Relaxed surfaces of Ta2N3 (Pnma)

Miller indices refer to the conventional cell with roughly a = 8.2 Å, b = 3.0 Å, c = 8.1 Å. A slab's termination, or an adsorbate's site, needn't be the most stable one. Unless it was free, the lattice is the bulk crystal's, which may come from another functional.

A (013) slab with O added as an adsorbate (60 N, 1 O and 40 Ta atoms), relaxed in RPBE with the first 50 atoms held:
101
Lattice="8.2622 0 0 0 12.2224 0 0 0 23.9625" pbc="T T F"
N 1.467 0.444 5.544
N 2.664 6.555 5.544
N 3.798 3.548 6.295
N 0.333 9.659 6.295
Ta 2.598 1.805 6.355
Ta 4.25 5.728 6.358
Ta 1.533 7.916 6.355
Ta 8.143 11.839 6.358
N 7.142 1.465 6.528
N 5.251 7.576 6.528
N 6.132 4.75 6.658
N 6.262 10.861 6.658
N 1.11 3.343 6.807
N 3.022 9.455 6.807
N 4.362 0.894 6.898
N 8.032 7.005 6.898
Ta 8.083 4.925 7.148
Ta 4.31 11.037 7.148
Ta 5.644 2.691 7.153
Ta 6.75 8.802 7.153
Ta 0.138 1.909 8.242
Ta 3.993 8.02 8.242
Ta 2.552 3.889 8.327
N 3.796 5.742 8.309
Ta 1.579 10 8.327
N 0.335 11.853 8.309
N 2.262 1.733 8.367
N 1.869 7.844 8.367
N 7.253 3.653 8.549
N 5.14 9.764 8.549
N 1.048 5.333 8.845
N 3.083 11.444 8.845
N 4.581 3.177 8.949
N 7.812 9.288 8.949
N 6.466 1.096 9.04
N 5.927 7.207 9.04
Ta 4.312 1.003 9.1
Ta 8.081 7.115 9.1
Ta 5.762 5.048 9.165
Ta 6.631 11.159 9.165
Ta 1.58 0.017 10.251
Ta 0.216 3.965 10.336
Ta 2.551 6.128 10.251
Ta 3.915 10.076 10.336
N 2.38 3.939 10.407
N 1.751 10.05 10.407
N 0.401 1.82 10.502
N 3.73 7.931 10.502
N 7.277 5.827 10.556
N 5.116 11.938 10.556
N 3.146 1.417 10.91
N 0.984 7.533 10.902
N 6.499 3.306 11.034
N 4.529 5.412 10.961
N 7.87 11.527 10.973
Ta 4.349 3.25 11.148
N 5.889 9.413 11.056
Ta 8.054 9.393 11.118
Ta 6.698 1.117 11.198
Ta 5.704 7.205 11.229
Ta 3.993 0.124 12.333
Ta 1.629 2.273 12.289
Ta 2.493 8.305 12.306
N 1.844 0.075 12.444
N 2.316 6.139 12.425
Ta 0.178 6.243 12.353
N 0.426 4.068 12.492
N 3.686 10.176 12.505
N 5.194 1.877 12.569
N 7.218 8.034 12.609
N 3.121 3.585 12.94
N 1 9.725 12.908
N 7.908 1.503 13.124
Ta 6.647 3.339 13.114
N 6.396 5.529 13.066
N 4.459 7.597 13.149
Ta 5.694 9.447 13.139
N 6 11.589 13.092
Ta 4.276 5.291 13.211
Ta 8.112 11.458 13.248
Ta 1.536 4.568 14.286
Ta 0.182 8.422 14.305
Ta 2.589 10.682 14.294
N 3.906 0.215 14.496
N 0.222 6.346 14.547
N 5.262 3.96 14.57
N 7.142 10.001 14.635
N 1.905 2.459 14.663
N 2.132 8.593 14.764
Ta 3.926 2.315 14.867
N 3 5.76 14.939
N 1.111 11.874 14.932
Ta 0.074 1.562 15.076
Ta 6.725 5.431 15.1
Ta 4.017 7.631 15.099
Ta 5.629 11.524 15.114
N 7.911 3.68 15.157
N 4.455 9.781 15.171
N 6.801 0.635 15.887
N 5.599 6.799 15.899
O 3.919 2.334 16.614

A (013) slab (60 N and 40 Ta atoms), relaxed in RPBE with the first 50 atoms held:
100
Lattice="8.2622 0 0 0 12.2224 0 0 0 23.9625" pbc="T T F"
N 1.467 0.444 5.544
N 2.664 6.555 5.544
N 3.798 3.548 6.295
N 0.333 9.659 6.295
Ta 2.598 1.805 6.355
Ta 4.25 5.728 6.358
Ta 1.533 7.916 6.355
Ta 8.143 11.839 6.358
N 7.142 1.465 6.528
N 5.251 7.576 6.528
N 6.132 4.75 6.658
N 6.262 10.861 6.658
N 1.11 3.343 6.807
N 3.022 9.455 6.807
N 4.362 0.894 6.898
N 8.032 7.005 6.898
Ta 8.083 4.925 7.148
Ta 4.31 11.037 7.148
Ta 5.644 2.691 7.153
Ta 6.75 8.802 7.153
Ta 0.138 1.909 8.242
Ta 3.993 8.02 8.242
Ta 2.552 3.889 8.327
N 3.796 5.742 8.309
Ta 1.579 10 8.327
N 0.335 11.853 8.309
N 2.262 1.733 8.367
N 1.869 7.844 8.367
N 7.253 3.653 8.549
N 5.14 9.764 8.549
N 1.048 5.333 8.845
N 3.083 11.444 8.845
N 4.581 3.177 8.949
N 7.812 9.288 8.949
N 6.466 1.096 9.04
N 5.927 7.207 9.04
Ta 4.312 1.003 9.1
Ta 8.081 7.115 9.1
Ta 5.762 5.048 9.165
Ta 6.631 11.159 9.165
Ta 1.58 0.017 10.251
Ta 0.216 3.965 10.336
Ta 2.551 6.128 10.251
Ta 3.915 10.076 10.336
N 2.38 3.939 10.407
N 1.751 10.05 10.407
N 0.401 1.82 10.502
N 3.73 7.931 10.502
N 7.277 5.827 10.556
N 5.116 11.938 10.556
N 3.145 1.408 10.908
N 0.985 7.521 10.907
N 4.53 5.418 10.96
N 7.861 11.529 10.961
Ta 4.346 3.27 11.126
N 6.511 3.299 11.055
N 5.882 9.409 11.055
Ta 8.045 9.383 11.128
Ta 6.679 1.115 11.205
Ta 5.71 7.22 11.212
Ta 1.629 2.189 12.298
Ta 2.501 8.301 12.295
N 1.797 0.028 12.422
Ta 3.952 0.122 12.364
N 2.333 6.141 12.423
Ta 0.18 6.233 12.361
N 0.449 4.059 12.513
N 3.681 10.171 12.513
N 5.18 1.903 12.618
N 7.213 8.014 12.617
N 3.121 3.583 12.914
N 1.009 9.696 12.912
Ta 6.681 3.347 13.136
N 6.393 5.504 13.095
Ta 5.71 9.459 13.135
N 5.997 11.612 13.098
N 7.927 1.495 13.154
Ta 4.268 5.328 13.222
N 4.464 7.606 13.154
Ta 8.121 11.441 13.217
Ta 3.95 2.312 14.315
Ta 1.514 4.548 14.31
Ta 0.177 8.425 14.313
Ta 2.614 10.66 14.307
N 3.898 0.23 14.565
N 0.228 6.345 14.565
N 5.238 3.893 14.654
N 7.153 10.003 14.658
N 1.999 2.49 14.809
N 2.13 8.599 14.805
N 3.009 5.772 14.933
N 1.117 11.885 14.934
Ta 0.117 1.509 15.106
Ta 6.73 5.433 15.107
Ta 4.012 7.626 15.105
Ta 5.662 11.543 15.108
N 7.925 3.69 15.165
N 4.465 9.799 15.167
N 6.791 0.685 15.919
N 5.594 6.79 15.92
